Relaxed point defects in Sc3Ag4Al4 (Immm)

Each is one defect in a periodic cell, named by the atoms that it adds and removes. Nearby atoms may have rearranged, and its site needn't be the most stable one. Unless it was free, the lattice is the bulk crystal's, which may come from another functional.

One Al vacancy (Ag20Al19Sc15), relaxed in r2SCAN:
54
Lattice="6.8766 3.5894 6.3221 -6.8766 3.5894 6.3221 0 -14.3578 -4.2148" pbc="T T T"
Al 0.002 -13.063 -2.152
Al 0.013 -8.478 -2.118
Al 3.044 -10.753 -0.134
Al -3.096 -10.784 0.025
Sc -0.047 -10.772 -0.045
Sc 1.668 -7.142 0.007
Sc -0.038 -3.587 0
Sc -1.653 -7.202 0.069
Ag 2.416 -9.34 2.015
Ag -2.372 -9.385 2.129
Al 0.018 -8.483 2.102
Al 3.913 -7.179 2.107
Al 0.018 -5.875 2.113
Ag -2.372 -4.973 2.086
Ag -2.436 -2.141 2.103
Al -0.035 -1.318 2.115
Ag 2.416 -5.018 2.2
Ag 2.336 -2.243 2.188
Ag -4.461 -8.575 4.031
Ag -4.47 -5.815 3.983
Sc -1.653 -7.155 4.146
Ag 4.5 -8.575 4.218
Sc 1.668 -7.216 4.207
Al -3.096 -3.574 4.19
Ag -4.519 -1.383 4.196
Sc -1.655 0 4.215
Sc 1.618 0 4.215
Ag -4.519 1.383 4.234
Ag 4.456 1.4 4.151
Ag 4.496 -5.781 4.258
Sc -0.047 -3.586 4.259
Al 3.044 -3.605 4.348
Ag 4.456 -1.4 4.279
Ag 2.336 2.243 6.241
Al 0.013 -5.88 6.332
Ag -2.38 -4.987 6.279
Ag -2.377 -2.193 6.319
Al 3.77 0.066 6.324
Al -0.035 1.318 6.314
Ag -2.436 2.141 6.327
Sc -5.265 3.48 6.322
Sc 5.192 3.563 6.287
Al 0.002 -1.294 6.367
Al -3.86 -0.046 6.359
Ag 2.415 -2.193 6.505
Ag 2.406 -4.953 6.554
Sc 0.272 -3.589 8.43
Sc 1.612 0.11 8.43
Al -3.107 3.523 8.428
Sc -0.038 3.587 8.43
Al 3.016 3.635 8.393
Sc -1.685 0.026 8.465
Al -0.029 5.872 10.502
Al -0.029 1.307 10.572
